Relaxed structures from a DFT study of N on O's site in amorphous In-Ga-Zn oxide (In:Ga:Zn = 1:2:1)

They can include metastable forms and reference structures, such as a clean host or a free molecule. Learned potentials proposed many of the starting structures, and made any amorphous part.

A periodic cell (Ga36In18NO98Zn18, charge +1), relaxed in r2SCAN:
171
Lattice="12.9293 0 0 0 12.9293 0 0 0 12.9293" pbc="T T T"
O 7.442 6.375 0.132
O 6.209 11.279 0.11
Ga 4.807 12.511 0.402
In 5.66 5.394 0.469
Ga 2.478 10.912 0.477
In 9.458 5.918 0.595
O 11.526 5.724 0.695
O 4.451 7.503 0.709
Ga 7.924 11.933 0.674
O 0.978 3.964 0.776
In 5.338 9.429 0.786
O 0.735 0.779 1.071
O 3.68 4.793 1.119
O 11.441 9.339 1.113
Ga 11.993 1.538 1.264
O 10.296 0.932 1.405
O 9.298 7.952 1.369
O 5.096 1.02 1.49
O 4.039 11.024 1.535
In 2.753 6.789 1.672
O 1.169 10.978 1.718
Zn 0.17 9.409 2.03
Zn 12.535 6.335 2.144
O 7.567 2.293 2.447
O 6.087 4.884 2.464
O 9.152 4.952 2.477
N 1.017 7.743 2.507
O 7.742 12.423 2.486
Ga 0.834 12.599 2.515
Ga 0.912 3.523 2.599
Zn 7.833 8.145 2.605
O 6.119 8.887 2.585
Ga 10.457 8.873 2.627
O 12.331 2.495 2.806
Zn 9.153 1.248 2.882
Ga 6.215 1.067 3.026
Ga 7.633 4.034 2.978
In 4.196 4.249 3.191
O 8.962 9.722 3.228
O 2.483 2.87 3.288
O 11.083 7.116 3.439
Zn 3.688 11.48 3.411
O 0.401 5.055 3.522
O 12.229 12.787 3.469
O 3.399 6.135 3.633
O 4.961 2.444 3.845
O 11.851 9.573 3.81
O 2.173 12.794 3.767
Ga 9.687 5.923 3.929
Ga 8.265 11.239 3.876
O 1.079 7.86 4.022
O 4.75 0.006 4.065
Ga 3.348 1.393 4.138
O 8.376 7.14 4.211
Ga 5.658 9.362 4.298
O 3.871 9.809 4.332
Ga 11.856 1.576 4.467
O 10.034 1.831 4.524
O 6.665 10.821 4.723
O 7.063 1.046 4.815
O 7.695 4.126 4.836
Ga 12.07 7.945 4.835
O 9.599 12.018 4.846
In 11.608 11.351 4.908
In 1.734 5.958 5
Zn 12.036 4.674 5.148
Zn 4.7 6.569 5.216
O 12.726 2.948 5.436
O 10.192 5.003 5.411
O 6.013 7.906 5.358
In 6.097 2.961 5.535
O 4.832 4.669 5.554
In 2.391 9.212 5.602
O 0.872 10.667 5.718
Zn 1.302 12.635 5.695
In 8.855 0.837 5.947
O 2.503 1.404 5.933
O 12.751 6.44 5.869
Ga 7.777 7.518 5.865
In 5.925 12.464 5.858
O 12.369 0.436 5.973
O 3.022 7.261 6.176
O 2.092 4.365 6.292
O 11.057 8.346 6.343
Ga 8.677 4.387 6.43
Ga 1.257 2.779 6.5
O 5.018 1.599 6.914
O 7.71 12.337 6.949
O 7.993 6.081 7.03
O 8.154 8.958 6.962
O 11.393 11.261 7.015
O 4.275 11.872 6.957
O 7.485 2.844 7.166
Zn 3.731 4.739 7.15
Ga 3.493 0.549 7.43
Ga 11.422 0.123 7.579
In 10.093 9.716 7.646
O 9.969 1.253 7.718
O 1.712 12.513 7.749
In 12.227 7.218 7.797
O 2.449 9.413 7.754
In 0.652 10.645 7.935
O 4.948 8.493 8.027
O 9.514 4.3 8.145
Ga 3.202 7.566 8.179
Ga 6.752 8.78 8.235
Zn 4.36 10.376 8.17
Ga 6.157 2.16 8.309
O 0.944 2.512 8.289
O 1.217 6.817 8.507
O 3.996 5.887 8.569
O 12.073 9.244 8.63
Ga 7.69 11.87 8.71
Ga 8.773 6.08 8.759
O 6.43 10.495 8.831
Ga 9.76 2.675 8.959
O 9.425 11.106 9.036
O 6.55 0.565 9.075
Ga 1.175 0.823 9.077
O 10.547 6.74 9.059
O 12.358 12.912 9.131
O 3.16 1.1 9.261
O 5.131 3.323 9.311
O 7.812 7.765 9.364
Zn 5.407 5.204 9.683
O 11.364 2.593 9.835
Zn 0.161 3.573 9.816
O 7.575 5.317 10.09
O 4.04 10.902 10.12
Zn 3.391 2.934 10.159
O 3.024 7.987 10.215
O 1.005 10.479 10.164
O 8.445 2.43 10.382
In 1.315 6.359 10.521
Ga 12.401 9.474 10.456
Ga 2.645 9.782 10.595
Zn 3.821 12.759 10.573
Ga 11.86 1.034 10.733
O 1.941 4.237 10.65
O 7.718 11.783 10.7
O 12.329 5.169 10.841
Ga 11.204 6.68 10.833
Zn 6.1 10.548 10.826
O 0.797 1.235 10.883
In 7.1 0.829 11.018
Ga 9.603 11.39 10.976
O 12.693 7.783 11.064
O 10.349 0.169 11.308
Ga 7.818 3.97 11.327
In 7.191 7.273 11.252
O 10.883 10.02 11.273
O 5.2 6.161 11.355
O 5.169 0.614 11.719
O 5.765 8.837 11.692
O 9.788 7.377 11.796
Ga 3.943 7.466 11.788
O 3.256 2.635 12.217
O 6.278 3.625 12.287
O 2.373 6.314 12.377
O 2.803 9.437 12.419
Zn 1.879 1.23 12.504
O 11.728 2.333 12.518
O 9.248 4.012 12.473
O 2.984 12.454 12.506
In 9.616 1.894 12.578
Zn 12.191 4.24 12.633
Ga 2.447 4.321 12.609
Ga 10.099 9.075 12.787
O 9.001 10.668 12.783
O 7.916 0.724 12.887
Zn 5.075 2.289 12.912

A periodic cell (Ga36In18NO98Zn18, charge +1), relaxed in HSE06:
171
Lattice="12.9293 0 0 0 12.9293 0 0 0 12.9293" pbc="T T T"
O 7.442 6.352 0.11
O 6.227 11.284 0.127
Ga 4.827 12.511 0.406
In 5.662 5.385 0.464
Ga 2.492 10.915 0.477
In 9.453 5.921 0.594
O 11.507 5.712 0.721
O 4.425 7.528 0.711
Ga 7.948 11.939 0.663
O 0.98 3.975 0.792
In 5.355 9.43 0.788
O 0.722 0.753 1.063
O 3.68 4.813 1.114
O 11.439 9.33 1.119
Ga 12.002 1.547 1.252
O 10.306 0.96 1.39
O 9.293 7.952 1.366
O 5.108 1.019 1.49
O 4.054 11.018 1.527
In 2.754 6.792 1.684
O 1.188 10.97 1.721
Zn 0.177 9.4 2.021
Zn 12.527 6.327 2.162
O 7.552 2.296 2.465
O 6.071 4.869 2.452
O 9.122 4.972 2.479
N 1.023 7.729 2.521
O 7.795 12.414 2.475
Ga 0.826 12.587 2.512
Ga 0.913 3.527 2.611
Zn 7.841 8.142 2.622
O 6.124 8.889 2.581
Ga 10.459 8.862 2.625
O 12.359 2.468 2.81
Zn 9.136 1.225 2.857
Ga 6.189 1.104 3.044
Ga 7.621 4.036 2.985
In 4.19 4.252 3.187
O 8.974 9.706 3.244
O 2.49 2.875 3.284
Zn 3.687 11.488 3.403
O 0.395 5.047 3.538
O 11.072 7.115 3.451
O 12.231 12.764 3.475
O 3.387 6.122 3.632
O 11.85 9.566 3.818
O 2.166 12.798 3.761
O 4.948 2.456 3.861
Ga 9.675 5.921 3.933
Ga 8.269 11.227 3.862
O 1.077 7.849 4.005
O 4.74 0.022 4.067
Ga 3.334 1.397 4.145
O 8.374 7.139 4.229
Ga 5.659 9.366 4.291
O 3.877 9.822 4.342
Ga 11.85 1.566 4.463
O 10.03 1.789 4.508
O 6.661 10.832 4.702
O 7.05 1.051 4.826
O 7.678 4.125 4.839
Ga 12.062 7.943 4.84
In 11.594 11.343 4.898
O 9.59 11.989 4.859
In 1.723 5.965 4.999
Zn 12.028 4.675 5.175
Zn 4.696 6.572 5.212
O 6.014 7.911 5.347
O 12.708 2.94 5.446
O 10.174 4.985 5.401
In 6.085 2.97 5.548
O 4.827 4.674 5.557
In 2.412 9.213 5.61
O 0.889 10.643 5.735
Zn 1.294 12.624 5.691
In 5.925 12.465 5.847
In 8.855 0.808 5.928
O 2.495 1.406 5.933
O 12.748 6.449 5.875
Ga 7.77 7.523 5.875
O 12.37 0.432 5.963
O 3.013 7.265 6.17
O 2.073 4.369 6.281
Ga 8.656 4.394 6.434
O 11.066 8.349 6.355
Ga 1.247 2.779 6.495
O 5.005 1.614 6.924
O 7.694 12.347 6.949
O 7.994 6.089 7.037
O 8.162 8.952 6.977
O 11.385 11.266 6.994
O 4.294 11.885 6.964
Zn 3.709 4.75 7.138
O 7.446 2.885 7.178
Ga 3.493 0.551 7.427
Ga 11.42 0.124 7.56
In 10.103 9.729 7.634
O 9.963 1.253 7.694
O 1.711 12.507 7.741
In 12.226 7.229 7.802
O 2.47 9.408 7.753
In 0.679 10.632 7.93
O 4.967 8.5 8.023
O 9.501 4.296 8.142
Ga 3.223 7.578 8.183
Ga 6.767 8.784 8.25
Zn 4.383 10.384 8.181
Ga 6.141 2.169 8.317
O 0.954 2.514 8.285
O 1.2 6.823 8.519
O 3.999 5.897 8.555
O 12.083 9.261 8.618
Ga 7.694 11.875 8.707
Ga 8.769 6.075 8.765
O 6.445 10.495 8.845
Ga 9.754 2.671 8.947
O 9.422 11.096 9.028
O 6.575 0.585 9.079
Ga 1.173 0.822 9.063
O 10.55 6.729 9.056
O 12.355 12.928 9.107
O 3.155 1.084 9.259
O 5.115 3.32 9.328
O 7.8 7.751 9.38
Zn 5.392 5.203 9.687
O 11.36 2.589 9.82
Zn 0.153 3.578 9.81
O 7.572 5.313 10.096
O 1.015 10.471 10.144
O 4.046 10.899 10.126
Zn 3.375 2.922 10.166
O 3.03 7.988 10.22
O 8.453 2.434 10.386
Ga 12.408 9.479 10.443
In 1.304 6.357 10.519
Ga 2.652 9.782 10.591
Zn 3.834 12.756 10.578
Ga 11.863 1.032 10.709
O 1.933 4.242 10.661
O 7.736 11.792 10.695
O 12.328 5.179 10.845
Ga 11.207 6.688 10.825
Zn 6.131 10.547 10.839
O 0.795 1.214 10.871
In 7.119 0.827 11.018
O 12.695 7.788 11.043
Ga 9.619 11.393 10.969
O 10.365 0.17 11.3
Ga 7.819 3.971 11.334
In 7.162 7.264 11.252
O 10.9 10.027 11.27
O 5.187 6.171 11.365
O 5.192 0.609 11.72
O 5.804 8.848 11.719
O 9.813 7.38 11.807
Ga 3.908 7.45 11.805
O 3.243 2.636 12.225
O 6.275 3.629 12.288
O 2.358 6.316 12.374
O 2.783 9.446 12.41
Zn 1.87 1.213 12.499
O 11.738 2.344 12.512
O 9.241 4.006 12.481
O 3.004 12.455 12.515
In 9.635 1.901 12.563
Ga 2.438 4.322 12.615
Zn 12.19 4.254 12.64
Ga 10.109 9.076 12.783
O 9.017 10.671 12.77
O 7.946 0.725 12.872
Zn 5.068 2.283 12.9

A periodic cell (Ga36In18O99Zn18), relaxed in r2SCAN:
171
Lattice="12.9293 0 0 0 12.9293 0 0 0 12.9293" pbc="T T T"
O 7.443 6.388 0.144
O 6.207 11.261 0.109
Ga 4.801 12.492 0.415
In 5.667 5.389 0.465
Ga 2.473 10.88 0.525
O 11.476 5.677 0.591
In 9.435 5.903 0.586
O 0.988 3.955 0.738
O 4.482 7.458 0.658
Ga 7.92 11.924 0.67
In 5.305 9.411 0.761
O 0.703 0.66 1.024
O 3.691 4.746 1.1
Ga 12.005 1.499 1.248
O 11.49 9.337 1.153
O 10.293 0.932 1.4
O 9.329 7.936 1.383
O 5.096 1.01 1.49
In 2.747 6.717 1.54
O 4.049 11.023 1.566
O 0.952 7.566 1.686
O 1.209 10.865 1.821
Zn 12.486 6.297 2.052
Zn 0.243 9.242 2.192
O 7.559 2.32 2.449
O 6.072 4.917 2.474
O 9.146 4.971 2.483
O 7.726 12.449 2.475
Ga 0.828 12.531 2.511
Ga 0.91 3.565 2.588
Zn 7.831 8.162 2.577
O 6.099 8.882 2.568
Ga 10.469 8.899 2.642
O 12.349 2.498 2.756
Zn 9.146 1.273 2.868
Ga 6.213 1.084 3.026
Ga 7.619 4.064 2.988
In 4.17 4.299 3.226
O 8.938 9.761 3.151
O 2.479 2.893 3.263
O 11.147 7.137 3.441
Zn 3.679 11.483 3.443
O 0.398 5.123 3.457
O 12.232 12.799 3.458
O 3.332 6.217 3.563
O 2.175 12.821 3.738
O 4.955 2.463 3.826
O 11.81 9.611 3.826
Ga 9.731 5.962 3.909
Ga 8.27 11.26 3.853
O 4.752 0.021 4.072
Ga 3.346 1.41 4.101
O 8.428 7.188 4.201
Ga 5.655 9.38 4.284
Ga 11.862 1.579 4.429
O 3.878 9.837 4.399
O 10.042 1.856 4.503
O 1.003 8.132 4.511
O 6.677 10.833 4.707
O 7.058 1.069 4.822
O 7.652 4.147 4.838
O 9.605 12.05 4.805
Ga 12.105 7.985 4.901
In 11.627 11.377 4.926
In 1.654 6.135 4.963
Zn 4.686 6.628 5.138
Zn 12.021 4.647 5.169
O 6.041 7.918 5.326
O 12.77 2.941 5.354
O 10.162 4.963 5.361
In 6.064 2.982 5.538
O 4.81 4.71 5.468
In 2.348 9.239 5.648
Zn 1.301 12.705 5.706
O 0.86 10.796 5.781
In 5.943 12.466 5.849
In 8.866 0.842 5.923
O 2.521 1.432 5.914
O 12.651 6.321 5.932
Ga 7.798 7.533 5.851
O 12.343 0.463 5.969
O 2.069 4.433 6.167
O 3.107 7.23 6.223
Ga 1.289 2.834 6.446
Ga 8.669 4.396 6.409
O 11.04 8.332 6.379
O 5.016 1.653 6.936
O 7.734 12.336 6.941
Zn 3.66 4.904 7.039
O 8.013 6.097 7.022
O 8.162 8.974 6.951
O 11.33 11.288 7.015
O 4.311 11.907 6.979
O 7.482 2.871 7.157
Ga 3.51 0.577 7.432
Ga 11.411 0.138 7.574
O 9.956 1.263 7.71
In 10.104 9.711 7.663
In 12.24 7.206 7.812
O 2.476 9.446 7.777
O 1.751 12.556 7.768
O 4.981 8.499 8.038
In 0.678 10.691 7.965
O 9.535 4.304 8.119
O 0.946 2.537 8.23
Ga 3.252 7.578 8.179
Ga 6.782 8.786 8.236
Zn 4.38 10.386 8.165
Ga 6.189 2.166 8.318
O 1.253 6.83 8.491
O 4.017 5.861 8.574
O 12.11 9.268 8.632
Ga 8.81 6.081 8.746
Ga 7.707 11.872 8.708
O 6.449 10.5 8.825
Ga 9.761 2.684 8.946
O 6.571 0.554 9.061
Ga 1.187 0.868 9.059
O 10.572 6.736 9.082
O 9.425 11.083 9.062
O 12.376 12.919 9.109
O 3.182 1.13 9.266
O 5.242 3.28 9.433
O 7.85 7.768 9.352
Zn 5.456 5.187 9.642
O 11.371 2.584 9.814
Zn 0.166 3.572 9.772
Zn 3.437 2.939 10.144
O 7.629 5.316 10.084
O 4.067 10.921 10.118
O 3.07 8.008 10.197
O 1.038 10.478 10.199
O 8.443 2.419 10.359
In 1.342 6.332 10.486
Ga 12.43 9.464 10.464
O 1.942 4.177 10.599
Ga 2.688 9.79 10.615
Zn 3.812 12.768 10.577
Ga 11.867 1.03 10.728
O 7.723 11.78 10.71
O 12.354 5.155 10.81
Zn 6.107 10.551 10.823
O 0.805 1.233 10.866
Ga 11.223 6.668 10.867
In 7.09 0.822 11.014
O 12.721 7.763 11.04
Ga 9.611 11.373 10.991
In 7.256 7.275 11.249
O 10.355 0.16 11.296
Ga 7.809 3.949 11.31
O 5.29 6.146 11.311
O 10.92 10.021 11.293
O 5.167 0.594 11.729
Ga 4.027 7.434 11.717
O 5.796 8.822 11.668
O 9.791 7.394 11.792
O 3.261 2.593 12.207
O 2.493 6.227 12.242
O 6.295 3.613 12.314
O 2.912 9.456 12.432
Zn 1.877 1.194 12.498
O 11.738 2.292 12.495
O 9.232 3.984 12.465
O 2.976 12.421 12.529
In 9.616 1.88 12.568
Zn 12.204 4.196 12.586
Ga 2.463 4.274 12.564
Ga 10.156 9.077 12.823
O 9.022 10.666 12.792
O 7.914 0.716 12.88
Zn 5.078 2.279 12.919

A periodic cell (Ga36In18NO98Zn18, net moment 1 μB), relaxed in r2SCAN:
171
Lattice="12.9293 0 0 0 12.9293 0 0 0 12.9293" pbc="T T T"
O 7.442 6.377 0.144
O 6.194 11.264 0.119
Ga 4.79 12.495 0.422
In 5.667 5.381 0.47
Ga 2.463 10.889 0.524
O 11.466 5.647 0.642
In 9.43 5.895 0.597
O 4.503 7.45 0.656
Ga 7.908 11.921 0.675
O 0.98 3.948 0.751
In 5.298 9.413 0.765
O 0.71 0.717 1.047
O 3.688 4.755 1.112
O 11.438 9.383 1.152
Ga 11.993 1.52 1.257
O 10.287 0.934 1.405
O 9.311 7.932 1.389
O 5.086 1.011 1.499
In 2.785 6.733 1.576
O 4.035 11.022 1.571
N 0.952 7.609 1.835
O 1.177 10.925 1.79
Zn 12.49 6.297 2.072
Zn 0.194 9.323 2.155
O 7.549 2.307 2.455
O 6.067 4.903 2.479
O 9.137 4.958 2.491
O 7.733 12.435 2.483
Ga 0.824 12.573 2.519
Ga 0.902 3.559 2.6
Zn 7.815 8.148 2.59
O 6.088 8.879 2.574
Ga 10.453 8.887 2.65
O 12.332 2.505 2.775
Zn 9.135 1.255 2.874
Ga 6.2 1.081 3.037
Ga 7.613 4.05 2.997
In 4.168 4.289 3.236
O 8.927 9.729 3.199
O 2.472 2.887 3.275
Zn 3.668 11.479 3.449
O 0.38 5.099 3.495
O 11.121 7.133 3.456
O 12.224 12.803 3.469
O 3.345 6.198 3.601
O 4.946 2.457 3.841
O 11.814 9.608 3.82
O 2.168 12.819 3.755
Ga 9.716 5.948 3.919
Ga 8.264 11.247 3.867
O 4.743 0.015 4.078
Ga 3.337 1.407 4.12
O 8.395 7.156 4.206
Ga 5.644 9.375 4.291
Ga 11.849 1.575 4.444
O 3.866 9.831 4.401
O 10.028 1.844 4.51
O 1.007 8.095 4.512
O 6.664 10.83 4.713
O 7.05 1.059 4.827
O 7.648 4.131 4.847
O 9.601 12.036 4.82
Ga 12.105 7.975 4.896
In 11.624 11.368 4.933
In 1.652 6.107 4.993
Zn 12.011 4.638 5.168
Zn 4.686 6.614 5.167
O 6.029 7.918 5.342
O 12.751 2.93 5.383
O 10.152 4.955 5.373
O 4.813 4.697 5.5
In 6.061 2.972 5.551
In 2.342 9.222 5.649
Zn 1.293 12.693 5.717
O 0.856 10.78 5.781
In 8.858 0.835 5.932
O 2.511 1.424 5.93
O 12.641 6.311 5.943
Ga 7.786 7.525 5.857
In 5.929 12.461 5.858
O 12.335 0.451 5.979
O 2.068 4.415 6.197
O 3.1 7.221 6.241
Ga 8.661 4.388 6.419
O 11.046 8.339 6.375
Ga 1.275 2.822 6.465
O 5.009 1.637 6.942
O 7.721 12.334 6.946
O 8.001 6.089 7.03
O 8.159 8.964 6.958
O 11.336 11.277 7.027
O 4.297 11.897 6.984
Zn 3.663 4.882 7.067
O 7.475 2.861 7.171
Ga 3.499 0.568 7.444
Ga 11.404 0.13 7.584
O 9.948 1.255 7.718
In 10.099 9.707 7.667
In 12.23 7.2 7.811
O 2.466 9.437 7.78
O 1.737 12.545 7.779
In 0.667 10.678 7.968
O 9.525 4.3 8.13
O 4.973 8.49 8.052
O 0.937 2.528 8.25
Ga 3.242 7.572 8.19
Ga 6.774 8.78 8.241
Zn 4.369 10.377 8.169
Ga 6.176 2.158 8.326
O 1.239 6.827 8.502
O 3.999 5.855 8.596
O 12.099 9.255 8.643
Ga 7.696 11.868 8.711
Ga 8.799 6.076 8.753
O 6.44 10.495 8.825
Ga 9.752 2.677 8.952
O 6.556 0.548 9.069
Ga 1.176 0.857 9.073
O 10.561 6.736 9.084
O 9.416 11.084 9.06
O 12.363 12.914 9.123
O 3.171 1.125 9.275
O 5.221 3.278 9.428
O 7.844 7.765 9.36
Zn 5.449 5.181 9.649
O 11.36 2.581 9.823
Zn 0.153 3.568 9.787
O 7.616 5.311 10.087
O 4.058 10.918 10.124
Zn 3.421 2.939 10.153
O 3.06 8.006 10.206
O 1.026 10.473 10.206
O 8.433 2.414 10.364
In 1.333 6.327 10.493
Ga 12.418 9.461 10.473
O 1.925 4.177 10.613
Ga 2.678 9.788 10.621
Zn 3.805 12.766 10.585
Ga 11.857 1.027 10.737
O 7.711 11.778 10.711
O 12.338 5.157 10.824
Zn 6.097 10.547 10.821
O 0.796 1.226 10.879
Ga 11.213 6.671 10.865
In 7.082 0.819 11.02
Ga 9.598 11.372 10.99
O 12.712 7.764 11.068
O 10.343 0.157 11.303
Ga 7.804 3.947 11.315
O 5.281 6.14 11.317
In 7.243 7.271 11.254
O 10.899 10.014 11.289
O 5.159 0.597 11.735
Ga 4.018 7.426 11.722
O 5.791 8.824 11.672
O 9.787 7.386 11.803
O 3.258 2.606 12.215
O 6.289 3.607 12.314
O 2.478 6.235 12.254
O 2.901 9.457 12.44
Zn 1.873 1.209 12.506
O 11.726 2.294 12.497
O 9.226 3.981 12.468
O 2.97 12.43 12.532
In 9.606 1.878 12.574
Zn 12.197 4.196 12.598
Ga 2.454 4.285 12.582
Ga 10.123 9.078 12.822
O 8.994 10.66 12.786
O 7.905 0.713 12.887
Zn 5.072 2.278 12.926

A periodic cell (Ga36In18NO98Zn18, net moment 1 μB), relaxed in HSE06:
171
Lattice="12.9293 0 0 0 12.9293 0 0 0 12.9293" pbc="T T T"
O 7.461 6.337 0.126
Ga 4.781 12.513 0.395
In 5.694 5.344 0.473
Ga 2.471 10.921 0.536
In 9.437 5.896 0.615
Ga 7.822 11.896 0.581
O 11.459 5.655 0.687
O 4.504 7.427 0.661
In 5.243 9.408 0.737
O 0.986 3.974 0.778
O 0.716 0.739 1.074
O 3.702 4.751 1.101
O 11.416 9.388 1.177
Ga 11.996 1.535 1.298
O 9.292 7.946 1.403
O 10.296 0.942 1.466
O 5.082 1.02 1.473
In 2.791 6.71 1.575
O 4.042 11.054 1.571
N 0.974 7.612 1.831
O 1.167 10.945 1.778
Zn 12.495 6.303 2.112
Zn 0.187 9.334 2.135
O 7.447 12.309 2.363
O 7.643 2.212 2.518
O 6.093 4.8 2.45
O 9.136 4.96 2.501
O 6.093 8.941 2.539
Ga 0.83 12.584 2.532
Ga 0.914 3.573 2.625
Zn 7.806 8.163 2.62
Ga 10.439 8.88 2.668
O 12.352 2.517 2.815
Ga 6.216 1.029 3.001
Zn 9.241 1.158 3.036
Ga 7.654 3.977 2.992
In 4.182 4.259 3.219
O 2.479 2.88 3.291
O 8.941 9.721 3.298
O 0.391 5.108 3.523
O 11.113 7.162 3.486
Zn 3.67 11.478 3.452
O 12.223 12.851 3.463
O 3.337 6.157 3.588
Ga 8.121 11.248 3.741
O 4.952 2.434 3.824
O 11.794 9.649 3.837
O 2.154 12.802 3.786
Ga 9.708 5.955 3.925
O 4.735 0.009 4.088
Ga 3.342 1.395 4.14
O 8.379 7.146 4.212
Ga 5.61 9.362 4.27
O 3.839 9.817 4.393
O 9.451 12.327 4.386
Ga 11.877 1.627 4.503
O 1.004 8.099 4.518
O 10.077 1.943 4.656
O 6.63 10.802 4.733
O 7.025 1.04 4.843
O 7.656 4.112 4.839
In 11.389 11.457 4.771
Ga 12.111 8.013 4.917
In 1.649 6.108 5.007
Zn 4.674 6.591 5.136
Zn 12.006 4.663 5.237
O 6.016 7.898 5.291
O 12.773 2.963 5.437
O 10.146 4.986 5.385
In 6.066 2.953 5.523
O 4.829 4.679 5.482
In 2.339 9.205 5.658
Zn 1.262 12.635 5.731
O 2.509 1.413 5.942
Ga 7.756 7.513 5.856
O 0.86 10.723 5.923
In 5.94 12.448 5.861
O 12.352 0.434 5.979
In 8.825 0.87 5.956
O 12.656 6.342 5.971
O 2.079 4.429 6.22
O 3.108 7.217 6.236
Ga 8.658 4.39 6.412
O 11.069 8.353 6.409
Ga 1.309 2.827 6.486
O 10.839 11.429 6.743
O 5 1.664 6.943
O 7.757 12.295 6.92
O 7.989 6.084 7.035
O 8.163 8.934 6.962
O 4.34 11.914 7.022
O 7.476 2.855 7.147
Zn 3.696 4.878 7.052
Ga 3.512 0.578 7.447
Ga 11.357 0.1 7.533
In 10.087 9.732 7.628
O 9.931 1.264 7.732
In 12.247 7.254 7.828
O 2.584 9.406 7.793
O 1.772 12.547 7.799
O 9.52 4.302 8.127
O 5.043 8.469 8.053
In 0.873 10.642 8.053
Ga 3.318 7.572 8.191
Zn 4.447 10.371 8.188
Ga 6.181 2.165 8.31
O 0.943 2.531 8.264
Ga 6.827 8.772 8.274
O 1.231 6.877 8.529
O 4.031 5.855 8.584
O 12.129 9.41 8.601
Ga 8.813 6.072 8.749
Ga 7.728 11.865 8.703
O 6.481 10.484 8.851
O 6.606 0.558 9.034
Ga 9.751 2.683 8.953
Ga 1.155 0.854 9.055
O 10.581 6.746 9.077
O 9.426 11.043 9.083
O 12.337 12.879 9.056
O 3.163 1.128 9.277
O 5.22 3.269 9.418
O 7.874 7.745 9.388
Zn 5.476 5.162 9.644
O 11.362 2.574 9.826
Zn 0.139 3.579 9.795
Zn 3.408 2.936 10.146
O 7.642 5.303 10.098
O 4.082 10.913 10.133
O 3.103 7.994 10.232
O 1.089 10.441 10.244
O 8.43 2.429 10.35
In 1.326 6.334 10.496
Ga 12.418 9.503 10.45
O 1.911 4.186 10.613
Zn 3.818 12.766 10.57
Ga 11.832 0.998 10.697
Ga 2.744 9.764 10.67
O 7.738 11.808 10.701
Zn 6.118 10.545 10.847
O 0.759 1.158 10.862
O 12.335 5.177 10.852
Ga 11.219 6.691 10.857
In 7.096 0.84 10.988
O 12.71 7.792 11.001
Ga 9.607 11.371 10.993
O 10.352 0.15 11.326
Ga 7.829 3.943 11.33
O 5.299 6.095 11.328
In 7.239 7.247 11.26
O 10.928 10.038 11.32
O 5.174 0.618 11.704
Ga 4.042 7.369 11.728
O 5.805 8.783 11.673
O 9.819 7.392 11.829
O 3.227 2.606 12.205
O 2.477 6.226 12.248
O 6.306 3.59 12.311
Zn 1.84 1.199 12.492
O 11.716 2.302 12.542
O 9.229 3.954 12.502
O 2.956 9.48 12.489
O 2.97 12.442 12.519
In 9.611 1.861 12.647
Zn 12.18 4.207 12.632
Ga 2.442 4.283 12.585
Ga 10.121 9.079 12.829
O 8.963 10.638 12.768
O 7.909 0.7 12.853
Zn 5.05 2.281 12.894
O 6.117 11.238 12.921
